Relaxed structures from a DFT study of interstitial N at the coincidence interface of Si-terminated CoSi2(111) with Ta-terminated WC-type TaN(0001)

They can include metastable forms and reference structures, such as a clean host or a free molecule. Learned potentials proposed many of the starting structures, and made any amorphous part.

A slab (Co35N37Si70Ta48), relaxed in r2SCAN with the first 45 atoms held:
190
Lattice="9.3964 3.255 0 -7.5171 6.51 0 0 0 37.41" pbc="T T F"
N -0.974 2.744 13.722
N -3.788 3.32 13.722
N 6.529 3.841 13.749
N 0.934 4.908 13.749
N -1.882 5.469 13.722
N -4.71 6.039 13.749
N -0.03 0.044 13.817
N 4.682 1.687 13.768
N 1.865 2.205 13.768
N 3.722 4.386 13.768
N 2.799 7.108 13.817
N -0.016 7.635 13.817
Ta -1.312 1.146 15.223
Ta 0.571 3.227 15.17
Ta -2.215 3.844 15.227
Ta -5.002 4.412 15.223
Ta 5.255 4.995 15.17
Ta -0.329 5.974 15.223
Ta -3.073 6.565 15.17
Ta 1.574 0.55 15.258
Ta 6.261 2.263 15.258
Ta 3.423 2.759 15.314
Ta 2.434 5.465 15.258
Ta 1.544 8.184 15.473
Si -0.207 0.553 17.38
Si 5.188 3.728 17.352
Si 1.702 3.803 17.352
Si 3.328 7.006 17.38
Si -0.368 7.228 17.38
Si -4.138 7.257 17.352
Si -2.215 3.844 17.686
Co -0.345 2.753 17.779
Co 7.234 2.831 17.846
Co -5.937 5.933 17.846
Co -2.204 6.009 17.779
Co 1.456 6.023 17.846
Co 5.302 6.026 17.779
Co 3.423 2.759 18.279
Si 1.526 1.652 18.813
Si -0.294 4.922 18.784
Si 7.155 4.897 18.784
Si -4.108 4.968 18.784
Si 3.413 4.956 18.813
Si -2.187 8.18 18.813
Si 1.544 8.184 18.778
N 6.806 5.142 5.38
Ta -2.211 3.864 6.435
Ta 1.574 0.605 6.517
Ta -1.165 1.155 6.458
Ta 6.237 2.189 6.499
Ta 3.434 2.775 6.514
Ta 0.651 3.322 6.512
Ta -5.07 4.424 6.514
Ta 5.208 4.993 6.455
Ta 2.46 5.5 6.517
Ta -0.342 6.02 6.514
Ta -3.147 6.559 6.511
Ta 1.538 8.202 6.522
N -0.006 0.022 8.01
N 4.681 1.672 7.979
N 1.869 2.219 7.989
N -0.95 2.761 7.958
N -3.793 3.309 7.958
N 6.555 3.843 7.956
N 3.711 4.373 8.004
N 0.919 4.937 7.989
N -1.902 5.465 7.96
N -4.72 6.022 7.989
N 2.785 7.107 7.994
N -0.026 7.641 7.983
Ta 1.544 0.588 9.422
Ta -1.275 1.129 9.397
Ta 6.244 2.224 9.407
Ta 3.424 2.758 9.419
Ta 0.605 3.3 9.409
Ta -2.215 3.842 9.386
Ta -5.036 4.388 9.414
Ta 5.3 4.929 9.393
Ta 2.482 5.473 9.422
Ta -0.335 6.015 9.413
Ta -3.153 6.556 9.409
Ta 1.542 8.184 9.433
N -0.025 0.043 10.882
N 4.68 1.678 10.868
N 1.86 2.214 10.871
N -0.967 2.755 10.852
N -3.781 3.305 10.851
N 6.555 3.845 10.854
N 3.733 4.387 10.868
N 0.919 4.93 10.865
N -1.897 5.469 10.854
N -4.721 6.016 10.866
N 2.793 7.104 10.885
N -0.019 7.644 10.882
Ta 1.541 0.589 12.334
Ta -1.281 1.124 12.317
Ta 6.244 2.215 12.33
Ta 3.424 2.759 12.334
Ta 0.606 3.297 12.305
Ta -2.215 3.844 12.296
Ta -5.038 4.395 12.322
Ta 5.298 4.929 12.301
Ta 2.485 5.475 12.334
Ta -0.326 6.014 12.322
Ta -3.151 6.561 12.306
Ta 1.544 8.185 12.379
Si -0.34 2.752 20.259
Si 7.19 2.766 20.268
Si -5.972 6.009 20.268
Si -2.203 6.017 20.259
Si 1.538 6.02 20.268
Si 5.297 6.026 20.259
Si 3.424 2.763 20.471
Co -4.085 4.936 21.032
Co -0.336 4.923 21.032
Co 7.175 4.937 21.031
Co 1.545 8.187 21.037
Co 1.509 1.657 21.07
Co 3.423 4.973 21.071
Co -2.178 8.167 21.07
Si -0.362 0.581 21.844
Si -2.214 3.846 21.833
Si 1.537 3.85 21.844
Si 5.309 3.852 21.844
Si -4.092 7.095 21.844
Si -0.311 7.084 21.844
Si 3.428 7.132 21.844
Si 1.542 1.677 23.378
Si -4.089 4.936 23.354
Si -0.333 4.932 23.354
Si 3.426 4.941 23.379
Si 7.181 4.936 23.354
Si -2.207 8.187 23.378
Si 1.547 8.19 23.36
Co -0.342 0.593 24.134
Co -2.213 3.849 24.127
Co 1.546 3.849 24.134
Co 5.305 3.849 24.134
Co -4.092 7.104 24.133
Co -0.327 7.098 24.134
Co 3.428 7.113 24.135
Si -0.336 2.764 24.883
Si 3.425 2.763 24.892
Si 7.181 2.759 24.888
Si -5.974 6.023 24.889
Si -2.212 6.016 24.883
Si 1.55 6.018 24.888
Si 5.305 6.02 24.884
Si -0.334 0.593 26.439
Si -2.211 3.848 26.436
Si 1.549 3.848 26.438
Si 5.306 3.847 26.438
Si -4.091 7.105 26.437
Si -0.329 7.101 26.439
Si 3.428 7.107 26.439
Co -0.332 2.763 27.187
Co 3.427 2.763 27.193
Co 7.184 2.76 27.19
Co -5.971 6.021 27.19
Co -2.211 6.019 27.187
Co 1.551 6.018 27.19
Co 5.306 6.018 27.187
Si 1.549 1.678 27.976
Si -4.09 4.933 27.97
Si -0.329 4.932 27.97
Si 3.429 4.93 27.977
Si 7.186 4.93 27.97
Si -2.211 8.186 27.976
Si 1.549 8.187 27.975
Si -0.33 2.764 29.491
Si 3.427 2.764 29.494
Si 7.185 2.763 29.493
Si -5.97 6.02 29.493
Si -2.211 6.02 29.491
Si 1.549 6.019 29.493
Si 5.306 6.018 29.491
Co 1.548 1.678 30.263
Co -4.089 4.932 30.256
Co -0.331 4.932 30.256
Co 3.428 4.933 30.264
Co 7.186 4.933 30.256
Co -2.21 8.187 30.263
Co 1.549 8.188 30.261
Si -0.332 0.592 30.915
Si -2.211 3.847 30.91
Si 1.548 3.849 30.915
Si 5.307 3.848 30.915
Si -4.09 7.102 30.915
Si -0.331 7.101 30.914
Si 3.428 7.104 30.915

A slab (Co35N37Si70Ta48), relaxed in r2SCAN with the first 45 atoms held:
190
Lattice="9.3964 3.255 0 -7.5171 6.51 0 0 0 37.41" pbc="T T F"
N -0.974 2.744 13.722
N -3.788 3.32 13.722
N 6.529 3.841 13.749
N 0.934 4.908 13.749
N -1.882 5.469 13.722
N -4.71 6.039 13.749
N -0.03 0.044 13.817
N 4.682 1.687 13.768
N 1.865 2.205 13.768
N 3.722 4.386 13.768
N 2.799 7.108 13.817
N -0.016 7.635 13.817
Ta -1.312 1.146 15.223
Ta 0.571 3.227 15.17
Ta -2.215 3.844 15.227
Ta -5.002 4.412 15.223
Ta 5.255 4.995 15.17
Ta -0.329 5.974 15.223
Ta -3.073 6.565 15.17
Ta 1.574 0.55 15.258
Ta 6.261 2.263 15.258
Ta 3.423 2.759 15.314
Ta 2.434 5.465 15.258
Ta 1.544 8.184 15.473
Si -0.207 0.553 17.38
Si 5.188 3.728 17.352
Si 1.702 3.803 17.352
Si 3.328 7.006 17.38
Si -0.368 7.228 17.38
Si -4.138 7.257 17.352
Si -2.215 3.844 17.686
Co -0.345 2.753 17.779
Co 7.234 2.831 17.846
Co -5.937 5.933 17.846
Co -2.204 6.009 17.779
Co 1.456 6.023 17.846
Co 5.302 6.026 17.779
Co 3.423 2.759 18.279
Si 1.526 1.652 18.813
Si -0.294 4.922 18.784
Si 7.155 4.897 18.784
Si -4.108 4.968 18.784
Si 3.413 4.956 18.813
Si -2.187 8.18 18.813
Si 1.544 8.184 18.778
Ta 1.543 0.589 6.506
Ta -1.275 1.131 6.505
Ta 6.243 2.217 6.506
Ta 3.423 2.76 6.504
Ta 0.605 3.302 6.502
Ta -2.215 3.845 6.5
Ta -5.035 4.388 6.505
Ta 5.302 4.929 6.502
Ta 2.483 5.473 6.506
Ta -0.335 6.016 6.505
Ta -3.155 6.558 6.502
Ta 1.544 8.185 6.511
N -0.022 0.045 7.985
N 4.677 1.676 7.98
N 1.858 2.216 7.98
N -0.962 2.758 7.977
N -3.782 3.303 7.977
N 6.555 3.844 7.98
N 3.735 4.387 7.98
N 0.918 4.93 7.98
N -1.9 5.473 7.977
N -4.721 6.015 7.98
N 2.795 7.101 7.985
N -0.02 7.643 7.985
Ta 1.543 0.589 9.412
Ta -1.275 1.13 9.409
Ta 6.243 2.216 9.412
Ta 3.423 2.759 9.409
Ta 0.605 3.301 9.405
Ta -2.215 3.844 9.401
Ta -5.036 4.388 9.409
Ta 5.301 4.929 9.405
Ta 2.483 5.473 9.412
Ta -0.334 6.016 9.409
Ta -3.154 6.558 9.405
Ta 1.544 8.184 9.424
N -0.024 0.041 10.88
N 4.678 1.679 10.866
N 1.86 2.213 10.866
N -0.964 2.755 10.858
N -3.784 3.306 10.857
N 6.554 3.842 10.863
N 3.732 4.386 10.866
N 0.92 4.93 10.862
N -1.896 5.473 10.857
N -4.722 6.017 10.863
N 2.793 7.104 10.88
N -0.017 7.643 10.88
Ta 1.541 0.589 12.331
Ta -1.28 1.123 12.32
Ta 6.244 2.214 12.331
Ta 3.423 2.759 12.331
Ta 0.607 3.297 12.304
Ta -2.215 3.844 12.299
Ta -5.038 4.396 12.32
Ta 5.297 4.929 12.304
Ta 2.485 5.475 12.331
Ta -0.325 6.014 12.321
Ta -3.152 6.562 12.304
Ta 1.544 8.184 12.376
Si -0.34 2.748 20.257
Si 7.189 2.763 20.268
Si -5.972 6.006 20.269
Si -2.202 6.014 20.259
Si 1.538 6.018 20.269
Si 5.296 6.024 20.259
Si 3.422 2.762 20.472
Co -4.085 4.933 21.031
Co -0.336 4.917 21.031
Co 7.174 4.933 21.03
Co 1.544 8.185 21.037
Co 1.508 1.654 21.07
Co 3.422 4.972 21.073
Co -2.182 8.165 21.067
Si -0.364 0.578 21.846
Si -2.215 3.842 21.834
Si 5.306 3.849 21.845
Si -4.096 7.092 21.842
Si -0.313 7.079 21.836
Si 3.427 7.13 21.848
Si 1.538 3.846 21.854
Si 1.539 1.674 23.378
Si -4.092 4.931 23.354
Si -0.33 4.921 23.352
Si 3.425 4.939 23.382
Si 7.18 4.927 23.352
Si -2.211 8.182 23.373
Si 1.546 8.189 23.359
Co -0.341 0.593 24.139
Co -2.215 3.834 24.127
Co 1.55 3.841 24.146
Co 5.305 3.843 24.136
Co -4.097 7.101 24.13
Co -0.328 7.092 24.119
Co 3.425 7.115 24.143
Si -0.335 2.762 24.901
Si 3.43 2.756 24.909
Si 7.184 2.751 24.888
Si -5.978 6.023 24.913
Si -2.212 6.006 24.858
Si 1.547 6.013 24.888
Si 5.301 6.012 24.888
Si -0.333 0.607 26.444
Si -2.223 3.822 26.436
Si 1.576 3.828 26.447
Si 5.323 3.826 26.435
Si -4.111 7.098 26.422
Si -0.344 7.08 26.415
Si 3.414 7.127 26.444
Co -2.255 6.003 27.143
Co 3.473 2.723 27.227
Co 7.206 2.741 27.191
Co -0.318 2.768 27.215
Co 1.542 6.017 27.192
Co 5.281 5.992 27.189
Co -5.981 6.062 27.234
Si -0.37 4.937 27.95
Si 1.561 1.731 28.033
Si -4.138 4.9 27.955
Si 3.414 4.898 27.96
Si 7.186 4.925 27.961
Si -2.139 8.134 27.988
Si 1.571 8.193 27.996
Si -2.364 5.95 29.407
Si 1.551 6.03 29.435
Si 3.654 2.603 29.495
Si -0.342 2.844 29.536
Si 7.248 2.762 29.48
Si 5.229 5.919 29.494
Si -5.973 6.178 29.532
Co 7.19 4.914 30.234
Co -0.533 5.03 30.228
Co 3.333 4.72 30.272
Co -4.234 4.897 30.259
Co 1.632 8.206 30.309
Co 1.642 1.971 30.383
Co -1.961 7.964 30.351
Si -2.375 3.781 30.831
Si -0.268 0.681 30.934
Si 5.366 3.744 30.933
Si 3.396 6.91 30.946
Si -4.069 7.082 30.988
Si 1.388 4.166 31.303
Si 0.033 7 31.394
N 0.316 5.358 31.958

A slab (Co35N37Si70Ta48), relaxed in r2SCAN with the first 45 atoms held:
190
Lattice="9.3964 3.255 0 -7.5171 6.51 0 0 0 37.41" pbc="T T F"
N -0.974 2.744 13.722
N -3.788 3.32 13.722
N 6.529 3.841 13.749
N 0.934 4.908 13.749
N -1.882 5.469 13.722
N -4.71 6.039 13.749
N -0.03 0.044 13.817
N 4.682 1.687 13.768
N 1.865 2.205 13.768
N 3.722 4.386 13.768
N 2.799 7.108 13.817
N -0.016 7.635 13.817
Ta -1.312 1.146 15.223
Ta 0.571 3.227 15.17
Ta -2.215 3.844 15.227
Ta -5.002 4.412 15.223
Ta 5.255 4.995 15.17
Ta -0.329 5.974 15.223
Ta -3.073 6.565 15.17
Ta 1.574 0.55 15.258
Ta 6.261 2.263 15.258
Ta 3.423 2.759 15.314
Ta 2.434 5.465 15.258
Ta 1.544 8.184 15.473
Si -0.207 0.553 17.38
Si 5.188 3.728 17.352
Si 1.702 3.803 17.352
Si 3.328 7.006 17.38
Si -0.368 7.228 17.38
Si -4.138 7.257 17.352
Si -2.215 3.844 17.686
Co -0.345 2.753 17.779
Co 7.234 2.831 17.846
Co -5.937 5.933 17.846
Co -2.204 6.009 17.779
Co 1.456 6.023 17.846
Co 5.302 6.026 17.779
Co 3.423 2.759 18.279
Si 1.526 1.652 18.813
Si -0.294 4.922 18.784
Si 7.155 4.897 18.784
Si -4.108 4.968 18.784
Si 3.413 4.956 18.813
Si -2.187 8.18 18.813
Si 1.544 8.184 18.778
N 0.918 4.931 5.305
Ta 1.541 0.574 6.509
Ta -1.279 1.116 6.508
Ta 6.232 2.228 6.509
Ta 3.428 2.755 6.521
Ta 0.605 3.308 6.459
Ta -2.222 3.843 6.517
Ta -5.022 4.394 6.507
Ta 5.317 4.933 6.505
Ta 2.478 5.471 6.462
Ta -0.331 6.012 6.461
Ta -3.168 6.566 6.505
Ta 1.545 8.19 6.528
N -0.025 0.031 7.984
N 4.666 1.684 7.978
N 1.854 2.209 7.982
N -0.961 2.75 7.979
N -3.77 3.307 7.975
N 6.555 3.844 7.984
N 3.742 4.391 7.982
N 0.918 4.931 7.978
N -1.905 5.479 7.979
N -4.722 6.015 7.984
N 2.802 7.101 7.988
N -0.027 7.647 7.988
Ta 1.541 0.587 9.414
Ta -1.275 1.127 9.411
Ta 6.241 2.217 9.414
Ta 3.419 2.763 9.412
Ta 0.604 3.298 9.4
Ta -2.21 3.846 9.402
Ta -5.034 4.388 9.411
Ta 5.303 4.931 9.407
Ta 2.486 5.474 9.408
Ta -0.336 6.018 9.405
Ta -3.155 6.56 9.407
Ta 1.543 8.179 9.426
N -0.024 0.039 10.883
N 4.676 1.68 10.868
N 1.858 2.213 10.867
N -0.963 2.754 10.859
N -3.782 3.307 10.86
N 6.554 3.842 10.863
N 3.732 4.388 10.867
N 0.92 4.93 10.859
N -1.896 5.474 10.858
N -4.722 6.016 10.863
N 2.794 7.102 10.881
N -0.018 7.643 10.881
Ta 1.541 0.589 12.332
Ta -1.28 1.123 12.321
Ta 6.244 2.214 12.332
Ta 3.423 2.76 12.332
Ta 0.607 3.298 12.302
Ta -2.214 3.844 12.3
Ta -5.038 4.395 12.321
Ta 5.297 4.929 12.305
Ta 2.484 5.475 12.329
Ta -0.325 6.014 12.319
Ta -3.152 6.562 12.305
Ta 1.544 8.184 12.376
Si -0.34 2.751 20.259
Si 7.189 2.765 20.268
Si -5.972 6.008 20.268
Si -2.203 6.016 20.259
Si 1.538 6.019 20.268
Si 5.297 6.025 20.259
Si 3.424 2.762 20.471
Co -4.085 4.934 21.032
Co -0.336 4.922 21.032
Co 7.175 4.936 21.032
Co 1.544 8.186 21.037
Co 1.509 1.655 21.07
Co 3.423 4.972 21.071
Co -2.179 8.166 21.07
Si -0.363 0.58 21.844
Si -2.214 3.845 21.833
Si 1.537 3.848 21.844
Si 5.309 3.851 21.844
Si -4.092 7.093 21.844
Si -0.311 7.082 21.844
Si 3.428 7.13 21.844
Si 1.541 1.675 23.378
Si -4.09 4.935 23.354
Si -0.333 4.93 23.354
Si 3.425 4.939 23.379
Si 7.181 4.934 23.354
Si -2.208 8.185 23.378
Si 1.546 8.188 23.36
Co -0.342 0.591 24.134
Co -2.213 3.847 24.127
Co 1.545 3.847 24.134
Co 5.305 3.847 24.134
Co -4.092 7.101 24.133
Co -0.328 7.096 24.134
Co 3.428 7.111 24.135
Si -0.337 2.762 24.883
Si 3.424 2.761 24.892
Si 7.18 2.757 24.888
Si -5.975 6.021 24.889
Si -2.213 6.014 24.883
Si 1.55 6.016 24.888
Si 5.304 6.018 24.884
Si -0.335 0.59 26.44
Si -2.212 3.846 26.436
Si 1.548 3.846 26.438
Si 5.305 3.845 26.438
Si -4.091 7.102 26.437
Si -0.33 7.098 26.439
Si 3.428 7.104 26.439
Co -0.332 2.76 27.187
Co 3.426 2.76 27.193
Co 7.184 2.757 27.19
Co -5.972 6.018 27.19
Co -2.212 6.016 27.187
Co 1.551 6.016 27.19
Co 5.306 6.015 27.187
Si 1.548 1.676 27.976
Si -4.091 4.93 27.97
Si -0.33 4.929 27.97
Si 3.429 4.928 27.977
Si 7.185 4.927 27.97
Si -2.212 8.184 27.976
Si 1.548 8.184 27.975
Si -0.331 2.761 29.491
Si 3.426 2.761 29.493
Si 7.184 2.76 29.493
Si -5.97 6.017 29.493
Si -2.212 6.017 29.491
Si 1.548 6.016 29.493
Si 5.305 6.015 29.491
Co 1.547 1.675 30.263
Co -4.09 4.929 30.256
Co -0.332 4.929 30.256
Co 3.428 4.93 30.264
Co 7.186 4.93 30.256
Co -2.211 8.184 30.263
Co 1.548 8.184 30.261
Si -0.333 0.59 30.915
Si -2.211 3.845 30.909
Si 1.547 3.846 30.915
Si 5.307 3.845 30.915
Si -4.091 7.099 30.915
Si -0.331 7.099 30.914
Si 3.428 7.101 30.915

A slab (Co35N37Si70Ta48), relaxed in r2SCAN with the first 45 atoms held:
190
Lattice="9.3964 3.255 0 -7.5171 6.51 0 0 0 37.41" pbc="T T F"
N -0.974 2.744 13.722
N -3.788 3.32 13.722
N 6.529 3.841 13.749
N 0.934 4.908 13.749
N -1.882 5.469 13.722
N -4.71 6.039 13.749
N -0.03 0.044 13.817
N 4.682 1.687 13.768
N 1.865 2.205 13.768
N 3.722 4.386 13.768
N 2.799 7.108 13.817
N -0.016 7.635 13.817
Ta -1.312 1.146 15.223
Ta 0.571 3.227 15.17
Ta -2.215 3.844 15.227
Ta -5.002 4.412 15.223
Ta 5.255 4.995 15.17
Ta -0.329 5.974 15.223
Ta -3.073 6.565 15.17
Ta 1.574 0.55 15.258
Ta 6.261 2.263 15.258
Ta 3.423 2.759 15.314
Ta 2.434 5.465 15.258
Ta 1.544 8.184 15.473
Si -0.207 0.553 17.38
Si 5.188 3.728 17.352
Si 1.702 3.803 17.352
Si 3.328 7.006 17.38
Si -0.368 7.228 17.38
Si -4.138 7.257 17.352
Si -2.215 3.844 17.686
Co -0.345 2.753 17.779
Co 7.234 2.831 17.846
Co -5.937 5.933 17.846
Co -2.204 6.009 17.779
Co 1.456 6.023 17.846
Co 5.302 6.026 17.779
Co 3.423 2.759 18.279
Si 1.526 1.652 18.813
Si -0.294 4.922 18.784
Si 7.155 4.897 18.784
Si -4.108 4.968 18.784
Si 3.413 4.956 18.813
Si -2.187 8.18 18.813
Si 1.544 8.184 18.778
Ta 1.543 0.589 6.506
Ta -1.275 1.131 6.505
Ta 6.243 2.217 6.506
Ta 3.423 2.76 6.504
Ta 0.604 3.302 6.502
Ta -2.215 3.845 6.5
Ta -5.035 4.388 6.505
Ta 5.302 4.929 6.503
Ta 2.483 5.473 6.506
Ta -0.335 6.016 6.505
Ta -3.155 6.558 6.502
Ta 1.544 8.185 6.511
N -0.022 0.045 7.985
N 4.677 1.676 7.98
N 1.858 2.216 7.98
N -0.962 2.758 7.977
N -3.782 3.303 7.977
N 6.555 3.844 7.98
N 3.735 4.387 7.98
N 0.918 4.93 7.98
N -1.901 5.473 7.977
N -4.721 6.015 7.98
N 2.795 7.101 7.985
N -0.02 7.643 7.985
Ta 1.543 0.589 9.412
Ta -1.275 1.13 9.409
Ta 6.243 2.216 9.412
Ta 3.423 2.759 9.41
Ta 0.605 3.301 9.405
Ta -2.215 3.844 9.401
Ta -5.036 4.388 9.409
Ta 5.301 4.929 9.405
Ta 2.483 5.473 9.412
Ta -0.334 6.016 9.409
Ta -3.154 6.558 9.405
Ta 1.544 8.184 9.424
N -0.024 0.041 10.88
N 4.677 1.679 10.866
N 1.86 2.213 10.866
N -0.964 2.755 10.858
N -3.784 3.306 10.857
N 6.554 3.842 10.863
N 3.732 4.386 10.866
N 0.92 4.93 10.862
N -1.897 5.473 10.858
N -4.722 6.017 10.863
N 2.793 7.104 10.88
N -0.017 7.643 10.88
Ta 1.541 0.589 12.331
Ta -1.28 1.123 12.32
Ta 6.244 2.214 12.331
Ta 3.423 2.759 12.331
Ta 0.607 3.297 12.304
Ta -2.215 3.844 12.299
Ta -5.039 4.396 12.32
Ta 5.297 4.929 12.304
Ta 2.485 5.475 12.331
Ta -0.325 6.014 12.321
Ta -3.152 6.562 12.304
Ta 1.544 8.184 12.376
Si -0.339 2.748 20.259
Si 7.189 2.763 20.271
Si -5.971 6.007 20.269
Si -2.203 6.013 20.26
Si 1.538 6.018 20.271
Si 5.297 6.023 20.26
Si 3.423 2.76 20.472
Co -4.087 4.931 21.031
Co -0.336 4.919 21.029
Co 7.176 4.935 21.03
Co 1.545 8.186 21.036
Co 1.51 1.654 21.072
Co 3.422 4.971 21.071
Co -2.181 8.163 21.067
Si -0.363 0.579 21.844
Si -2.215 3.845 21.829
Si 1.536 3.848 21.847
Si 5.309 3.848 21.838
Si -4.093 7.09 21.844
Si -0.312 7.08 21.841
Si 3.426 7.128 21.846
Si 1.542 1.675 23.381
Si -4.093 4.929 23.354
Si -0.328 4.929 23.351
Si 3.427 4.936 23.38
Si 7.184 4.931 23.352
Si -2.206 8.176 23.377
Si 1.546 8.186 23.36
Co -0.341 0.589 24.135
Co -2.21 3.847 24.121
Co 5.309 3.841 24.124
Co 1.548 3.85 24.139
Co -4.093 7.094 24.135
Co -0.323 7.09 24.128
Co 3.421 7.107 24.139
Si -0.336 2.76 24.886
Si 3.427 2.756 24.888
Si 7.183 2.751 24.895
Si -5.977 6.016 24.905
Si -2.21 6.013 24.89
Si 1.549 6.016 24.923
Si 5.305 6.015 24.873
Si -0.334 0.591 26.438
Si 5.316 3.839 26.421
Si -2.204 3.855 26.427
Si 1.554 3.853 26.439
Si -4.099 7.088 26.439
Si -0.327 7.094 26.422
Si 3.418 7.093 26.44
Co 7.189 2.744 27.199
Co -0.325 2.772 27.191
Co 3.432 2.752 27.181
Co -5.986 5.999 27.213
Co -2.2 6.019 27.197
Co 5.316 6.019 27.167
Co 1.536 6.017 27.251
Si 3.466 4.909 27.946
Si 7.193 4.935 27.947
Si 1.546 1.667 27.964
Si -4.087 4.932 27.972
Si -0.34 4.924 27.994
Si -2.214 8.182 27.984
Si 1.547 8.178 28.014
Si -0.331 2.794 29.491
Si 3.413 2.76 29.464
Si 7.164 2.797 29.452
Si -6.006 5.977 29.52
Si -2.232 6.047 29.483
Si 1.656 5.978 29.5
Si 5.324 6.015 29.459
Co 1.519 1.653 30.244
Co 7.2 4.925 30.23
Co -4.056 4.946 30.265
Co -0.325 4.946 30.313
Co 3.442 4.928 30.254
Co -2.282 8.209 30.294
Co 1.524 8.143 30.38
N 0.558 6.493 30.834
Si -0.34 0.588 30.897
Si -2.206 3.808 30.865
Si 1.63 3.758 30.9
Si 5.312 3.902 30.893
Si -4.164 7.101 30.888
Si 3.54 7.082 30.923
Si -0.509 7.7 31.352

A slab (Co35N37Si70Ta48), relaxed in r2SCAN with the first 45 atoms held:
190
Lattice="9.3964 3.255 0 -7.5171 6.51 0 0 0 37.41" pbc="T T F"
N -0.974 2.744 13.722
N -3.788 3.32 13.722
N 6.529 3.841 13.749
N 0.934 4.908 13.749
N -1.882 5.469 13.722
N -4.71 6.039 13.749
N -0.03 0.044 13.817
N 4.682 1.687 13.768
N 1.865 2.205 13.768
N 3.722 4.386 13.768
N 2.799 7.108 13.817
N -0.016 7.635 13.817
Ta -1.312 1.146 15.223
Ta 0.571 3.227 15.17
Ta -2.215 3.844 15.227
Ta -5.002 4.412 15.223
Ta 5.255 4.995 15.17
Ta -0.329 5.974 15.223
Ta -3.073 6.565 15.17
Ta 1.574 0.55 15.258
Ta 6.261 2.263 15.258
Ta 3.423 2.759 15.314
Ta 2.434 5.465 15.258
Ta 1.544 8.184 15.473
Si -0.207 0.553 17.38
Si 5.188 3.728 17.352
Si 1.702 3.803 17.352
Si 3.328 7.006 17.38
Si -0.368 7.228 17.38
Si -4.138 7.257 17.352
Si -2.215 3.844 17.686
Co -0.345 2.753 17.779
Co 7.234 2.831 17.846
Co -5.937 5.933 17.846
Co -2.204 6.009 17.779
Co 1.456 6.023 17.846
Co 5.302 6.026 17.779
Co 3.423 2.759 18.279
Si 1.526 1.652 18.813
Si -0.294 4.922 18.784
Si 7.155 4.897 18.784
Si -4.108 4.968 18.784
Si 3.413 4.956 18.813
Si -2.187 8.18 18.813
Si 1.544 8.184 18.778
Ta 1.543 0.589 6.506
Ta -1.275 1.131 6.505
Ta 6.243 2.217 6.506
Ta 3.423 2.76 6.504
Ta 0.604 3.302 6.502
Ta -2.215 3.845 6.5
Ta -5.035 4.388 6.505
Ta 5.302 4.929 6.502
Ta 2.483 5.473 6.506
Ta -0.335 6.016 6.505
Ta -3.155 6.558 6.502
Ta 1.544 8.185 6.511
N -0.022 0.045 7.984
N 4.677 1.676 7.98
N 1.858 2.216 7.98
N -0.962 2.758 7.977
N -3.782 3.303 7.977
N 6.555 3.844 7.98
N 3.735 4.387 7.98
N 0.918 4.93 7.98
N -1.9 5.473 7.977
N -4.721 6.015 7.98
N 2.795 7.101 7.984
N -0.02 7.643 7.984
Ta 1.543 0.589 9.412
Ta -1.275 1.13 9.409
Ta 6.243 2.216 9.412
Ta 3.423 2.759 9.409
Ta 0.605 3.301 9.405
Ta -2.215 3.844 9.4
Ta -5.036 4.388 9.409
Ta 5.301 4.929 9.405
Ta 2.483 5.473 9.412
Ta -0.334 6.016 9.409
Ta -3.154 6.558 9.405
Ta 1.544 8.184 9.424
N -0.024 0.041 10.88
N 4.677 1.679 10.866
N 1.86 2.213 10.866
N -0.964 2.755 10.857
N -3.784 3.306 10.857
N 6.554 3.842 10.863
N 3.732 4.386 10.866
N 0.92 4.93 10.862
N -1.896 5.473 10.857
N -4.722 6.017 10.863
N 2.793 7.104 10.88
N -0.017 7.643 10.88
Ta 1.541 0.589 12.331
Ta -1.28 1.123 12.32
Ta 6.244 2.214 12.331
Ta 3.423 2.759 12.331
Ta 0.607 3.297 12.304
Ta -2.215 3.844 12.299
Ta -5.039 4.396 12.32
Ta 5.297 4.929 12.304
Ta 2.485 5.475 12.331
Ta -0.325 6.014 12.321
Ta -3.152 6.562 12.304
Ta 1.544 8.184 12.376
Si -0.34 2.75 20.26
Si 7.19 2.763 20.27
Si -5.971 6.007 20.271
Si -2.202 6.015 20.259
Si 1.539 6.017 20.269
Si 5.296 6.023 20.258
Si 3.426 2.76 20.472
Co -4.084 4.931 21.03
Co -0.335 4.922 21.032
Co 7.174 4.935 21.029
Co 1.546 8.183 21.036
Co 1.51 1.656 21.068
Co 3.424 4.969 21.072
Co -2.177 8.164 21.07
Si -0.363 0.578 21.84
Si -2.212 3.842 21.829
Si 1.537 3.848 21.845
Si 5.31 3.849 21.846
Si -4.092 7.091 21.838
Si -0.31 7.082 21.846
Si 3.43 7.128 21.843
Si 1.538 1.673 23.378
Si -4.088 4.929 23.352
Si -0.331 4.931 23.355
Si 3.43 4.933 23.382
Si 7.183 4.926 23.351
Si -2.205 8.18 23.379
Si 1.549 8.185 23.361
Co -0.343 0.586 24.128
Co -2.21 3.838 24.121
Co 1.544 3.848 24.136
Co 5.311 3.838 24.138
Co -4.093 7.097 24.124
Co -0.322 7.098 24.139
Co 3.431 7.106 24.135
Si -0.333 2.756 24.891
Si 3.425 2.757 24.889
Si 7.186 2.754 24.922
Si -5.975 6.017 24.896
Si -2.209 6.01 24.874
Si 1.553 6.016 24.906
Si 5.308 6.012 24.886
Si -0.331 0.587 26.423
Si -2.198 3.832 26.428
Si 5.316 3.833 26.438
Si 1.548 3.857 26.441
Si -4.092 7.093 26.421
Si -0.326 7.109 26.44
Si 3.436 7.1 26.437
Co -0.326 2.744 27.199
Co 3.425 2.757 27.182
Co -5.976 6.016 27.199
Co -2.204 6.002 27.167
Co 1.55 6.034 27.214
Co 5.32 6 27.19
Co 7.201 2.765 27.25
Si -4.08 4.917 27.947
Si -2.239 8.158 27.946
Si 1.556 1.675 27.984
Si -0.322 4.92 27.972
Si 3.43 4.93 27.965
Si 7.192 4.936 27.993
Si 1.552 8.185 28.013
Si 7.108 2.684 29.499
Si -0.282 2.759 29.488
Si 3.445 2.77 29.465
Si -5.915 6.012 29.452
Si -2.208 5.998 29.46
Si 5.345 5.995 29.491
Si 1.544 6.062 29.521
Co -4.09 4.918 30.231
Co 3.432 4.963 30.244
Co 1.616 1.72 30.294
Co -0.323 4.89 30.264
Co 7.205 4.915 30.311
Co -2.209 8.17 30.255
Co 1.535 8.223 30.377
N 8.109 3.377 30.826
Si 5.201 3.816 30.897
Si -2.235 3.856 30.864
Si 1.595 3.905 30.888
Si -0.393 7.009 30.921
Si -4.033 7.063 30.893
Si 3.439 7.107 30.896
Si 0.287 0.441 31.351
